Relaxed structures from a DFT study of these cases, among others:
- dicarbonyl(cyclopentadienyl)(ethyl)ruthenium adsorbed on a full inhibitor layer of acetic acid (bound by AcOH + NH2* → C2H3O2* + NH3; 4.3 per nm²) on amorphous Si3N4 with 4.3 NH2 and 4.3 NH per nm²
- the reaction RuCpEt(CO)2 → RuC9H10O2* (in which the surface's Si-N bond parts; RuCpEt(CO)2 = dicarbonyl(cyclopentadienyl)(ethyl)ruthenium) at a full inhibitor layer of acetic acid (bound by AcOH + NH2* → C2H3O2* + NH3; 4.3 per nm²) on amorphous Si3N4 with 4.3 NH2 and 4.3 NH per nm²
- the reaction [C2H3O2]* + RuCpEt(CO)2 → [C2H3O2]Ru(C5H5)Et(CO)* + CO (RuCpEt(CO)2 = dicarbonyl(cyclopentadienyl)(ethyl)ruthenium) at a full inhibitor layer of acetic acid (bound by AcOH + NH2* → C2H3O2* + NH3; 4.3 per nm²) on amorphous Si3N4 with 4.3 NH2 and 4.3 NH per nm²
- the reaction N-H* + RuCpEt(CO)2 → N-RuEt(CO)2* + CpH (RuCpEt(CO)2 = dicarbonyl(cyclopentadienyl)(ethyl)ruthenium) at a full inhibitor layer of acetic acid (bound by AcOH + NH2* → C2H3O2* + NH3; 4.3 per nm²) on amorphous Si3N4 with 4.3 NH2 and 4.3 NH per nm²
- the reaction RuCpEt(CO)2 → Ru(C5H5)Et(CO)* + CO (RuCpEt(CO)2 = dicarbonyl(cyclopentadienyl)(ethyl)ruthenium) at a full inhibitor layer of acetic acid (bound by AcOH + NH2* → C2H3O2* + NH3; 4.3 per nm²) on amorphous Si3N4 with 4.3 NH2 and 4.3 NH per nm²
- dicarbonyl(cyclopentadienyl)(ethyl)ruthenium adsorbed on a full inhibitor layer of acetic acid (bound by AcOH + NH2* → C2H3O2* + NH3; 4.3 per nm²), less one molecule per cell, on amorphous Si3N4 with 4.3 NH2 and 4.3 NH per nm²
- the reaction RuCpEt(CO)2 → RuC9H10O2* (in which the surface's Si-N bond parts; RuCpEt(CO)2 = dicarbonyl(cyclopentadienyl)(ethyl)ruthenium) at a full inhibitor layer of acetic acid (bound by AcOH + NH2* → C2H3O2* + NH3; 4.3 per nm²), less one molecule per cell, on amorphous Si3N4 with 4.3 NH2 and 4.3 NH per nm²
- the reaction RuCpEt(CO)2 → Ru(C5H5)Et(CO)* + CO (RuCpEt(CO)2 = dicarbonyl(cyclopentadienyl)(ethyl)ruthenium) at a full inhibitor layer of acetic acid (bound by AcOH + NH2* → C2H3O2* + NH3; 4.3 per nm²), less one molecule per cell, on amorphous Si3N4 with 4.3 NH2 and 4.3 NH per nm²

They can include metastable forms and reference structures, such as a clean host or a free molecule. Learned potentials proposed many of the starting structures, and made any amorphous part.

A slab (C10H33N41O10Si31), relaxed in r2SCAN+rVV10 with the first 39 atoms held:
125
Lattice="10.7284 0 0 0.5929 10.8538 0 0 0 25" pbc="T T F"
H 2.188 4.547 6
H 5.754 2.33 6.18
H 10.494 4.261 6.169
H 3.997 7.335 6.398
H 6.981 8.052 6.418
H 3.483 2.948 6.589
H 6.258 10.457 6.727
H 5.228 4.859 6.786
Si 1.007 4.577 6.898
H 1.956 8.568 7.009
H 10.335 1.802 7.179
N 3.734 6.919 7.282
Si 5.192 1.868 7.478
N 3.711 2.662 7.536
N 8.811 6.255 7.483
H 2.967 10.382 7.474
N 5.474 0.144 7.553
H 8.732 0.884 7.606
H 11.187 8.916 7.608
N 0.959 6.191 7.706
Si 7.428 7.49 7.714
N 8.138 0.096 7.828
Si 4.791 5.75 7.882
Si 2.231 7.385 7.867
N 10.335 8.554 8.019
N 1.193 3.546 8.275
Si 10.277 6.88 8.401
N 3.258 10.443 8.433
Si 10.619 2.415 8.501
N 6.178 6.616 8.522
Si 6.697 0.455 8.707
N 6.376 2.136 8.839
Si 2.889 3.427 8.774
Si 9.291 9.658 8.783
Si 8.696 4.95 8.914
N 7.897 8.588 8.904
N 9.094 3.269 8.985
N 3.942 4.813 9.137
N 2.371 7.853 9.543
Si 2.26 0.793 9.617
N 0.536 1.144 9.576
Si 3.485 9.259 9.635
Si 7.493 3.037 9.837
N 9.797 5.961 9.788
N 7.269 4.743 9.877
N 3.08 2.264 9.989
N 4.979 8.629 10.016
Si 6.634 8.918 10.034
Si 6.419 6.199 10.212
N 7.105 10.529 10.345
N 9.642 10.509 10.318
Si 3.932 5.092 10.829
N 3.418 10.558 10.807
Si 10.515 0.261 10.905
Si 1.968 7.068 11.104
N 7.047 7.586 11.082
N 5.011 6.289 11.237
N 2.3 5.336 11.274
Si 10.032 5.747 11.448
N 7.775 2.503 11.476
Si 8.42 10.295 11.517
Si 3.668 2.457 11.602
N 4.66 3.799 11.634
Si 4.706 7.94 11.641
N 0.962 9.685 11.624
N 0.384 7.048 11.749
N 10.513 4.104 11.816
N 3.036 7.996 12.141
N 4.75 1.264 12.156
N 10.466 1.36 12.292
Si 9.421 2.765 12.275
Si 1.441 4.232 12.326
Si 4.382 10.711 12.254
Si 10.65 8.561 12.439
N 8.974 8.832 12.369
Si 6.443 1.717 12.497
N 8.703 5.986 12.503
Si 7.941 7.485 12.501
N 2.22 2.7 12.55
H 4.908 4.107 12.571
N 5.254 9.283 12.602
Si 2.146 9.362 12.847
N 7.298 0.303 12.867
Si 1.283 1.392 13.199
N 2.94 10.843 13.304
H 8.761 5.469 13.373
H 5.779 9.235 13.461
H 7.756 0.217 13.768
O 6.278 2.72 13.836
O 9.076 3.192 13.847
O 6.938 7.542 13.848
O 1.308 4.949 13.856
N 0.876 8.793 13.881
O 3.508 5.222 14.2
C 2.359 5.357 14.572
H 0.964 8.106 14.614
O 0.854 1.777 14.743
C 5.671 2.259 14.966
O 5.276 1.124 15.078
C 8.977 2.591 15.056
C 7.175 7.052 15.082
O 8.613 1.452 15.208
O 8.24 6.583 15.406
H 5.143 6.612 15.48
H 4.824 4.063 15.645
C 1.654 1.822 15.849
C 1.982 5.998 15.874
H 0.914 6.195 15.938
H 2.804 0.079 15.969
C 5.546 3.325 16.002
H 10.417 3.766 16.049
H 2.559 6.914 16.006
C 5.964 7.16 15.951
H 5.662 8.207 16.023
H 6.5 3.836 16.136
H 8.816 4.47 16.062
C 9.356 3.527 16.156
O 2.053 2.875 16.27
H 1.685 10.663 16.313
C 1.925 0.492 16.472
H 2.258 5.306 16.671
H 5.199 2.894 16.937
H 6.172 6.763 16.941
H 9.173 3.065 17.122
H 2.151 0.621 17.527

A slab (C19H43N41O12RuSi31), relaxed in r2SCAN+rVV10 with the first 39 atoms held:
147
Lattice="10.7284 0 0 0.5929 10.8538 0 0 0 30" pbc="T T F"
H 2.188 4.547 6
H 5.754 2.33 6.18
H 10.494 4.261 6.169
H 3.997 7.335 6.398
H 6.981 8.052 6.417
H 3.483 2.948 6.589
H 6.258 10.457 6.727
H 5.228 4.859 6.786
Si 1.007 4.577 6.898
H 1.956 8.568 7.009
H 10.335 1.802 7.178
N 3.734 6.919 7.282
Si 5.192 1.868 7.478
N 3.711 2.662 7.536
N 8.811 6.255 7.483
H 2.967 10.382 7.474
N 5.474 0.144 7.553
H 8.732 0.884 7.606
H 11.187 8.916 7.608
N 0.959 6.191 7.706
Si 7.428 7.49 7.714
N 8.138 0.096 7.828
Si 4.791 5.75 7.882
Si 2.231 7.385 7.867
N 10.335 8.554 8.019
N 1.193 3.546 8.275
Si 10.277 6.88 8.401
N 3.258 10.443 8.433
Si 10.619 2.415 8.501
N 6.178 6.616 8.522
Si 6.697 0.455 8.707
N 6.376 2.136 8.839
Si 2.889 3.427 8.774
Si 9.291 9.658 8.783
Si 8.696 4.95 8.914
N 7.897 8.588 8.904
N 9.094 3.269 8.985
N 3.942 4.813 9.137
N 2.371 7.853 9.543
Si 2.253 0.793 9.615
N 0.529 1.142 9.578
Si 3.478 9.261 9.64
Si 7.491 3.037 9.836
N 9.797 5.964 9.789
N 7.271 4.747 9.887
N 3.077 2.261 9.984
N 4.974 8.633 10.008
Si 6.624 8.922 10.014
Si 6.408 6.201 10.213
N 7.102 10.527 10.344
N 9.643 10.503 10.318
Si 3.93 5.091 10.83
N 3.397 10.562 10.811
Si 10.518 0.252 10.91
Si 1.981 7.082 11.113
N 7.012 7.606 11.094
N 5.003 6.291 11.235
N 2.303 5.345 11.278
Si 10.053 5.749 11.448
N 7.774 2.485 11.469
Si 8.421 10.285 11.509
Si 3.66 2.451 11.597
N 4.658 3.792 11.631
N 0.954 9.675 11.633
Si 4.736 7.952 11.654
N 10.523 4.104 11.809
N 0.393 7.055 11.752
N 3.052 8.02 12.145
N 4.737 1.252 12.152
N 10.455 1.357 12.293
Si 9.425 2.766 12.256
Si 1.451 4.236 12.334
Si 4.345 10.711 12.269
N 8.96 8.82 12.369
Si 6.427 1.707 12.485
N 2.213 2.693 12.543
N 8.733 6.001 12.511
Si 7.934 7.473 12.499
Si 10.643 8.556 12.46
H 4.872 4.103 12.576
N 5.207 9.287 12.68
N 7.255 0.27 12.866
Si 2.131 9.363 12.871
H 6.131 9.505 13.029
Si 1.269 1.399 13.209
H 8.606 5.331 13.259
N 2.916 10.85 13.315
H 7.736 0.202 13.758
O 6.282 2.728 13.814
O 9.061 3.238 13.813
O 6.855 7.392 13.776
O 1.348 4.946 13.863
N 0.858 8.809 13.893
O 3.569 5.078 14.169
C 2.44 5.282 14.57
O 0.825 1.795 14.742
H 0.891 8.252 14.734
C 5.663 2.29 14.942
C 8.954 2.645 15.021
O 5.236 1.165 15.053
C 6.924 7.712 15.064
O 8.608 1.499 15.168
H 5.048 6.769 15.372
H 5.052 8.523 15.525
O 7.989 8.079 15.55
H 5.922 4.301 15.68
H 2.516 6.98 15.833
C 5.617 7.614 15.762
C 1.614 1.857 15.863
C 2.131 5.959 15.864
H 3.067 10.802 15.904
C 5.586 3.325 16.018
H 10.333 3.916 15.993
C 9.298 3.592 16.121
H 8.673 4.485 16.06
H 1.065 5.986 16.073
O 2.044 2.914 16.242
H 4.552 3.383 16.36
C 1.807 0.542 16.535
H 0.863 -0.001 16.597
H 2.653 5.439 16.666
H 5.759 7.55 16.837
H 6.195 2.984 16.86
H 6.097 10.643 16.953
H 9.172 3.119 17.091
H 7.801 6.151 17.13
H 7.923 0.855 17.229
O 0.613 8.42 17.183
C 10.178 8.476 17.291
H 2.253 0.683 17.515
Ru 8.399 8.707 17.559
C 6.794 10.391 17.74
C 7.485 0.118 17.883
H 10.096 5.824 18.097
C 8.091 6.669 18.057
C 4.852 5.315 18.744
C 9.218 5.917 18.743
H 7.205 6.656 18.703
C 6.594 9.425 18.758
H 5.697 8.846 18.921
H 8.919 4.903 19.041
C 8.712 10.313 18.983
O 5.167 4.411 19.336
H 9.699 10.524 19.365
C 7.798 9.355 19.534
H 9.546 6.435 19.648
H 7.962 8.751 20.413

A slab (C18H43N41O11RuSi31), relaxed in r2SCAN+rVV10 with the first 39 atoms held:
145
Lattice="10.7284 0 0 0.5929 10.8538 0 0 0 30" pbc="T T F"
H 2.188 4.547 6
H 5.754 2.33 6.18
H 10.494 4.261 6.169
H 3.997 7.335 6.398
H 6.981 8.052 6.417
H 3.483 2.948 6.589
H 6.258 10.457 6.727
H 5.228 4.859 6.786
Si 1.007 4.577 6.898
H 1.956 8.568 7.009
H 10.335 1.802 7.178
N 3.734 6.919 7.282
Si 5.192 1.868 7.478
N 3.711 2.662 7.536
N 8.811 6.255 7.483
H 2.967 10.382 7.474
N 5.474 0.144 7.553
H 8.732 0.884 7.606
H 11.187 8.916 7.608
N 0.959 6.191 7.706
Si 7.428 7.49 7.714
N 8.138 0.096 7.828
Si 4.791 5.75 7.882
Si 2.231 7.385 7.867
N 10.335 8.554 8.019
N 1.193 3.546 8.275
Si 10.277 6.88 8.401
N 3.258 10.443 8.433
Si 10.619 2.415 8.501
N 6.178 6.616 8.522
Si 6.697 0.455 8.707
N 6.376 2.136 8.839
Si 2.889 3.427 8.774
Si 9.291 9.658 8.783
Si 8.696 4.95 8.914
N 7.897 8.588 8.904
N 9.094 3.269 8.985
N 3.942 4.813 9.137
N 2.371 7.853 9.543
Si 2.254 0.794 9.614
N 0.531 1.144 9.577
Si 3.477 9.261 9.64
Si 7.491 3.037 9.838
N 9.797 5.963 9.79
N 7.271 4.746 9.887
N 3.078 2.262 9.986
N 4.974 8.632 10.007
Si 6.623 8.922 10.012
Si 6.407 6.2 10.213
N 7.1 10.527 10.342
N 9.642 10.509 10.316
Si 3.929 5.091 10.83
N 3.399 10.563 10.809
Si 10.519 0.253 10.908
Si 1.981 7.083 11.114
N 7.01 7.606 11.094
N 5.003 6.292 11.235
N 2.303 5.346 11.281
Si 10.052 5.749 11.45
N 7.773 2.485 11.474
Si 8.42 10.288 11.504
Si 3.66 2.453 11.6
N 4.658 3.793 11.634
N 0.957 9.674 11.623
Si 4.735 7.953 11.653
N 10.521 4.105 11.816
N 0.393 7.054 11.752
N 3.053 8.022 12.145
N 4.736 1.254 12.16
N 10.458 1.357 12.293
Si 9.426 2.764 12.262
Si 1.45 4.24 12.34
Si 4.344 10.711 12.268
N 8.963 8.822 12.357
Si 6.427 1.705 12.491
N 2.214 2.697 12.548
N 8.73 6.002 12.509
Si 7.937 7.477 12.494
Si 10.644 8.558 12.452
H 4.873 4.107 12.579
N 5.207 9.288 12.68
N 7.248 0.262 12.863
Si 2.13 9.367 12.867
H 6.138 9.515 13.007
Si 1.27 1.401 13.21
H 8.608 5.339 13.264
N 2.914 10.852 13.313
H 7.739 0.197 13.752
O 6.28 2.72 13.825
O 9.061 3.222 13.825
O 6.874 7.407 13.785
O 1.339 4.957 13.864
N 0.855 8.815 13.884
O 3.556 5.095 14.189
C 2.423 5.303 14.577
O 0.835 1.823 14.739
H 0.884 8.276 14.736
C 5.66 2.287 14.956
C 8.944 2.586 15.012
O 5.274 1.149 15.09
O 8.644 1.424 15.117
C 6.957 7.802 15.052
H 5.106 6.834 15.433
O 8.02 8.217 15.499
H 5.07 8.591 15.486
H 5.819 4.326 15.634
H 2.503 7.011 15.825
C 5.659 7.712 15.77
H 2.914 0.277 15.905
C 1.609 1.915 15.865
C 2.105 5.996 15.862
C 5.531 3.346 16.004
H 10.216 3.916 16.058
H 8.513 4.355 16.109
H 1.037 6.034 16.06
C 9.205 3.512 16.151
O 1.874 2.996 16.321
H 4.497 3.367 16.348
H 1.847 10.705 16.324
C 2.025 0.609 16.45
H 2.607 5.472 16.674
H 5.812 7.715 16.846
H 6.155 3.063 16.855
H 8.844 6.299 16.884
H 7.504 0.94 17.083
H 9.097 2.991 17.099
O 0.736 8.655 17.075
C 10.3 8.707 17.184
H 5.853 10.363 17.236
H 2.283 0.745 17.498
Ru 8.525 8.846 17.486
C 7.291 0.179 17.816
C 8.465 6.74 17.811
H 7.405 6.458 17.885
C 6.697 10.257 17.903
C 8.775 10.541 18.813
H 9.17 0.067 19.024
H 9.168 5.084 19.041
C 9.229 6.179 18.997
H 10.288 6.446 18.954
C 6.819 9.323 18.955
H 6.072 8.609 19.266
C 8.129 9.469 19.52
H 8.838 6.556 19.945
H 8.518 8.95 20.382

A slab (C17H42N42O10RuSi31), relaxed in r2SCAN+rVV10 with the first 39 atoms held:
143
Lattice="10.7284 0 0 0.5929 10.8538 0 0 0 27.5" pbc="T T F"
H 2.188 4.547 6
H 5.754 2.33 6.18
H 10.494 4.261 6.169
H 3.997 7.335 6.398
H 6.981 8.052 6.417
H 3.483 2.948 6.589
H 6.258 10.457 6.727
H 5.228 4.859 6.786
Si 1.007 4.577 6.898
H 1.956 8.568 7.009
H 10.335 1.802 7.178
N 3.734 6.919 7.282
Si 5.192 1.868 7.478
N 3.711 2.662 7.536
N 8.811 6.255 7.483
H 2.967 10.382 7.474
N 5.474 0.144 7.553
H 8.732 0.884 7.605
H 11.187 8.916 7.608
N 0.959 6.191 7.706
Si 7.428 7.49 7.714
N 8.138 0.096 7.828
Si 4.791 5.75 7.882
Si 2.231 7.385 7.867
N 10.335 8.554 8.019
N 1.193 3.546 8.275
Si 10.277 6.88 8.401
N 3.258 10.443 8.433
Si 10.619 2.415 8.501
N 6.178 6.616 8.522
Si 6.697 0.455 8.707
N 6.376 2.136 8.839
Si 2.889 3.427 8.774
Si 9.291 9.658 8.783
Si 8.696 4.95 8.914
N 7.897 8.588 8.904
N 9.094 3.269 8.985
N 3.942 4.813 9.137
N 2.371 7.853 9.543
Si 2.26 0.795 9.616
N 0.538 1.141 9.566
Si 3.483 9.261 9.635
Si 7.493 3.034 9.838
N 9.797 5.961 9.786
N 7.27 4.741 9.882
N 3.081 2.265 9.996
N 4.978 8.636 10.028
Si 6.637 8.916 10.034
Si 6.421 6.197 10.211
N 7.102 10.529 10.339
N 9.641 10.516 10.318
Si 3.934 5.093 10.83
N 3.417 10.561 10.809
Si 10.519 0.267 10.902
Si 1.964 7.073 11.106
N 7.058 7.578 11.071
N 5.012 6.292 11.241
N 2.308 5.345 11.284
Si 10.04 5.738 11.444
N 7.758 2.481 11.469
Si 8.419 10.319 11.513
Si 3.668 2.455 11.612
N 4.659 3.799 11.639
Si 4.693 7.942 11.641
N 0.961 9.681 11.61
N 11.107 7.054 11.74
N 10.527 4.098 11.798
N 4.741 1.263 12.195
N 3.029 7.997 12.151
N 10.483 1.36 12.278
Si 9.404 2.765 12.329
Si 1.439 4.232 12.316
Si 4.374 10.708 12.259
Si 10.636 8.567 12.424
N 8.953 8.848 12.378
Si 6.446 1.73 12.504
N 8.719 5.995 12.503
Si 7.938 7.482 12.494
N 2.227 2.705 12.566
H 4.901 4.105 12.579
N 5.269 9.281 12.605
N 7.357 0.357 12.875
Si 2.131 9.367 12.851
Si 1.278 1.394 13.191
N 2.931 10.843 13.313
H 8.777 5.503 13.389
H 5.614 9.169 13.548
O 6.235 2.771 13.82
H 7.907 10.743 13.768
N 8.96 3.059 13.94
O 1.301 4.929 13.86
O 6.973 7.547 13.872
N 0.85 8.81 13.867
H 8.148 3.611 14.157
O 3.489 5.182 14.292
H 9.677 3.137 14.647
C 2.325 5.334 14.617
O 0.738 1.814 14.704
H 0.914 8.199 14.667
H 9.54 0.083 14.859
C 5.987 2.242 15.044
C 6.972 6.79 14.993
H 3.306 2.592 15.066
O 5.783 1.063 15.21
O 7.817 5.961 15.234
H 4.907 6.703 15.379
H 8.623 8.796 15.403
H 3.045 1.013 15.78
C 1.352 2.31 15.808
C 9.56 10.781 15.759
C 2.82 2.073 15.897
H 5.275 4.063 15.867
C 1.883 5.941 15.912
H 0.86 6.308 15.854
C 5.802 7.107 15.865
H 5.671 8.186 15.964
C 8.76 9.649 16.048
C 5.996 3.281 16.116
H 6.977 3.759 16.16
H 2.571 6.729 16.218
O 0.691 2.901 16.623
H 1.889 5.16 16.677
O 2.602 9.668 16.656
H 3.2 2.445 16.844
H 5.923 6.642 16.84
C 8.902 0.821 16.871
H 9.411 1.769 16.947
C 1.504 9.714 17.017
H 5.759 2.825 17.073
C 8.193 9.836 17.351
Ru 10.474 9.725 17.565
C 8.046 0.232 17.842
H 7.533 9.153 17.864
C 10.664 7.986 18.163
O 10.773 6.896 18.523
H 7.807 0.651 18.808
H 10.516 0.623 19.439
C 11.137 10.387 19.509
H 1.45 10.103 19.668
H 9.226 10.115 20.53
C 10.285 9.884 20.661
H 10.364 8.802 20.781
H 10.601 10.34 21.607

A slab (C17H42N42O10RuSi31), relaxed in r2SCAN+rVV10 with the first 39 atoms held:
143
Lattice="10.7284 0 0 0.5929 10.8538 0 0 0 27.5" pbc="T T F"
H 2.188 4.547 6
H 5.754 2.33 6.18
H 10.494 4.261 6.169
H 3.997 7.335 6.398
H 6.981 8.052 6.417
H 3.483 2.948 6.589
H 6.258 10.457 6.727
H 5.228 4.859 6.786
Si 1.007 4.577 6.898
H 1.956 8.568 7.009
H 10.335 1.802 7.178
N 3.734 6.919 7.282
Si 5.192 1.868 7.478
N 3.711 2.662 7.536
N 8.811 6.255 7.483
H 2.967 10.382 7.474
N 5.474 0.144 7.553
H 8.732 0.884 7.605
H 11.187 8.916 7.608
N 0.959 6.191 7.706
Si 7.428 7.49 7.714
N 8.138 0.096 7.828
Si 4.791 5.75 7.882
Si 2.231 7.385 7.867
N 10.335 8.554 8.019
N 1.193 3.546 8.275
Si 10.277 6.88 8.401
N 3.258 10.443 8.433
Si 10.619 2.415 8.501
N 6.178 6.616 8.522
Si 6.697 0.455 8.707
N 6.376 2.136 8.839
Si 2.889 3.427 8.774
Si 9.291 9.658 8.783
Si 8.696 4.95 8.914
N 7.897 8.588 8.904
N 9.094 3.269 8.985
N 3.942 4.813 9.137
N 2.371 7.853 9.543
Si 2.259 0.796 9.614
N 0.538 1.138 9.56
Si 3.48 9.262 9.637
Si 7.495 3.032 9.833
N 9.802 5.957 9.783
N 7.27 4.74 9.883
N 3.079 2.266 9.997
N 4.977 8.644 10.031
Si 6.637 8.918 10.036
Si 6.422 6.199 10.213
N 7.103 10.531 10.345
N 9.641 10.511 10.317
Si 3.934 5.093 10.828
N 3.41 10.564 10.811
Si 10.52 0.262 10.896
Si 1.961 7.075 11.107
N 7.044 7.586 11.079
N 5.009 6.292 11.236
N 2.307 5.346 11.282
Si 10.031 5.747 11.447
N 7.768 2.456 11.451
Si 8.424 10.321 11.517
Si 3.666 2.455 11.614
N 4.659 3.797 11.635
Si 4.698 7.942 11.641
N 0.956 9.678 11.612
N 11.102 7.057 11.739
N 10.53 4.109 11.807
N 4.739 1.261 12.198
N 3.029 7.997 12.152
N 10.479 1.36 12.262
Si 9.418 2.781 12.302
Si 1.446 4.237 12.319
Si 4.367 10.707 12.261
Si 10.628 8.565 12.43
N 8.945 8.847 12.38
Si 6.446 1.727 12.484
N 8.709 5.997 12.495
Si 7.928 7.479 12.505
N 2.224 2.704 12.569
H 4.913 4.106 12.571
N 5.266 9.284 12.611
N 7.389 0.38 12.894
Si 2.125 9.364 12.851
Si 1.268 1.394 13.191
H 8.617 5.322 13.254
N 2.925 10.841 13.319
H 5.554 9.151 13.571
H 7.854 10.712 13.75
O 6.277 2.783 13.786
N 9.013 3.301 13.883
O 1.318 4.94 13.861
O 6.92 7.507 13.852
N 0.843 8.809 13.87
O 3.513 5.149 14.28
H 8.439 2.693 14.447
H 9.817 3.575 14.438
C 2.356 5.328 14.611
O 0.721 1.816 14.696
H 0.914 8.175 14.651
C 5.962 2.32 15.017
H 9.631 0 15.101
C 7.216 7.063 15.096
O 5.732 1.153 15.235
H 3.317 2.503 15.191
O 8.313 6.668 15.406
H 5.168 6.679 15.538
C 1.303 2.392 15.778
H 5.185 4.147 15.751
H 2.899 0.973 15.927
C 1.949 5.972 15.899
H 0.887 6.211 15.916
C 9.031 0.054 15.997
C 2.736 2.048 15.999
C 5.954 3.42 16.029
H 6.912 3.946 16.003
C 6.032 7.16 16.003
H 2.56 6.859 16.074
H 5.785 8.217 16.144
H 1.692 10.305 16.137
H 8.978 8.782 16.279
O 0.65 3.133 16.466
H 9.213 2.192 16.6
C 8.977 9.805 16.627
H 2.14 5.268 16.712
H 1.19 8.726 16.721
C 8.801 1.21 16.783
H 3.071 2.43 16.96
H 5.764 3.019 17.02
H 6.256 6.711 16.967
C 1.551 9.707 17.039
H 3.634 9.112 17.137
C 2.864 9.554 17.785
C 8.327 10.301 17.799
C 7.985 0.836 17.898
Ru 10.589 10.571 18.05
H 3.256 10.513 18.13
H 7.753 9.713 18.5
H 7.636 1.492 18.68
H 2.768 8.91 18.662
C 0.408 0.904 18.897
O 1.098 1.661 19.424
C 10.847 9.325 19.39
O 10.971 8.543 20.227

A slab (C17H42N42O10RuSi31), relaxed in r2SCAN+rVV10 with the first 39 atoms held:
143
Lattice="10.7284 0 0 0.5929 10.8538 0 0 0 27.5" pbc="T T F"
H 2.188 4.547 6
H 5.754 2.33 6.18
H 10.494 4.261 6.169
H 3.997 7.335 6.398
H 6.981 8.052 6.417
H 3.483 2.948 6.589
H 6.258 10.457 6.727
H 5.228 4.859 6.786
Si 1.007 4.577 6.898
H 1.956 8.568 7.009
H 10.335 1.802 7.178
N 3.734 6.919 7.282
Si 5.192 1.868 7.478
N 3.711 2.662 7.536
N 8.811 6.255 7.483
H 2.967 10.382 7.474
N 5.474 0.144 7.553
H 8.732 0.884 7.605
H 11.187 8.916 7.608
N 0.959 6.191 7.706
Si 7.428 7.49 7.714
N 8.138 0.096 7.828
Si 4.791 5.75 7.882
Si 2.231 7.385 7.867
N 10.335 8.554 8.019
N 1.193 3.546 8.275
Si 10.277 6.88 8.401
N 3.258 10.443 8.433
Si 10.619 2.415 8.501
N 6.178 6.616 8.522
Si 6.697 0.455 8.707
N 6.376 2.136 8.839
Si 2.889 3.427 8.774
Si 9.291 9.658 8.783
Si 8.696 4.95 8.914
N 7.897 8.588 8.904
N 9.094 3.269 8.985
N 3.942 4.813 9.137
N 2.371 7.853 9.543
Si 2.26 0.796 9.612
N 0.539 1.137 9.56
Si 3.481 9.262 9.637
Si 7.496 3.032 9.831
N 9.804 5.957 9.784
N 7.269 4.739 9.881
N 3.082 2.264 9.995
N 4.978 8.647 10.037
Si 6.639 8.917 10.038
Si 6.421 6.198 10.215
N 7.104 10.531 10.348
N 9.644 10.513 10.317
Si 3.93 5.094 10.828
N 3.414 10.565 10.807
Si 10.525 0.258 10.896
Si 1.955 7.077 11.11
N 7.044 7.586 11.081
N 5.007 6.292 11.235
N 2.301 5.347 11.282
N 7.775 2.457 11.448
Si 10.026 5.75 11.45
Si 8.427 10.328 11.517
Si 3.666 2.453 11.612
N 4.658 3.795 11.628
Si 4.691 7.941 11.643
N 0.955 9.679 11.629
N 10.524 4.116 11.824
N 11.097 7.058 11.752
N 4.741 1.26 12.207
N 3.025 7.994 12.151
N 10.484 1.362 12.258
Si 9.421 2.775 12.302
Si 1.444 4.24 12.325
Si 4.37 10.701 12.255
Si 10.626 8.569 12.446
N 8.944 8.854 12.378
Si 6.449 1.738 12.482
N 8.69 5.992 12.482
Si 7.927 7.487 12.506
N 2.22 2.703 12.56
H 4.918 4.105 12.561
N 5.268 9.275 12.624
N 7.398 0.395 12.898
Si 2.13 9.355 12.866
Si 1.273 1.386 13.179
H 8.604 5.33 13.25
N 2.929 10.842 13.306
H 5.407 9.11 13.615
H 7.828 10.709 13.737
O 6.272 2.832 13.751
N 9.032 3.25 13.909
O 1.334 4.905 13.888
O 6.959 7.506 13.89
N 0.847 8.801 13.888
O 3.543 5.136 14.22
H 9.85 3.574 14.414
H 8.583 2.554 14.489
C 2.404 5.233 14.63
H 0.94 8.115 14.622
O 0.752 1.766 14.714
H 3.299 2.557 14.922
C 6.084 2.438 15.025
C 7.486 7.291 15.115
O 5.979 1.273 15.341
O 8.671 7.115 15.285
O 3.563 8.758 15.474
H 3.177 0.987 15.683
H 5.267 4.291 15.652
C 2.9 2.037 15.796
C 1.411 2.163 15.826
H 7.005 4.139 15.876
H 5.544 6.822 15.872
C 6.057 3.602 15.961
C 2.036 5.675 16.009
H 1.205 6.381 15.989
H 10.233 0.128 16.191
C 6.453 7.33 16.194
H 6.188 8.375 16.381
H 10.159 8.378 16.438
C 2.934 9.015 16.414
H 2.897 6.112 16.507
H 1.685 4.807 16.575
H 3.329 2.44 16.71
O 0.776 2.584 16.761
H 5.903 3.264 16.983
H 6.85 6.899 17.109
C 10.808 10.419 17.112
C 10.468 9.033 17.238
H 5.057 10.495 17.264
Ru 1.927 9.31 17.926
H 2.479 0.833 18.223
C 4.85 10.474 18.337
C 10.496 0.066 18.406
H 0.073 1.077 18.625
C 10.561 8.689 18.606
C 3.386 10.73 18.641
H 5.188 9.51 18.724
H 4.892 0.391 18.791
C 2.889 7.987 18.781
H 10.371 7.713 19.026
O 3.472 7.136 19.299
C 10.957 9.854 19.338
H 3.224 10.774 19.721
H 11.096 9.919 20.406
